Relaxed surfaces of PtS2 (P-3m1)

Miller indices refer to the conventional cell with roughly a = 3.5 Å, c = 5.2 Å. A slab's termination, or an adsorbate's site, needn't be the most stable one. Unless it was free, the lattice is the bulk crystal's, which may come from another functional.

A (0001) slab (3 Pt and 6 S atoms), relaxed in r2SCAN+D4:
9
Lattice="3.5508 0 0 -1.7754 3.075 0 0 0 27.0768" pbc="T T F"
S 1.775 1.025 7.228
Pt 0 0 8.468
S 0 2.05 9.684
S 1.775 1.025 12.314
Pt 0 0 13.538
S 0 2.05 14.763
S 1.775 1.025 17.393
Pt 0 0 18.609
S 0 2.05 19.849
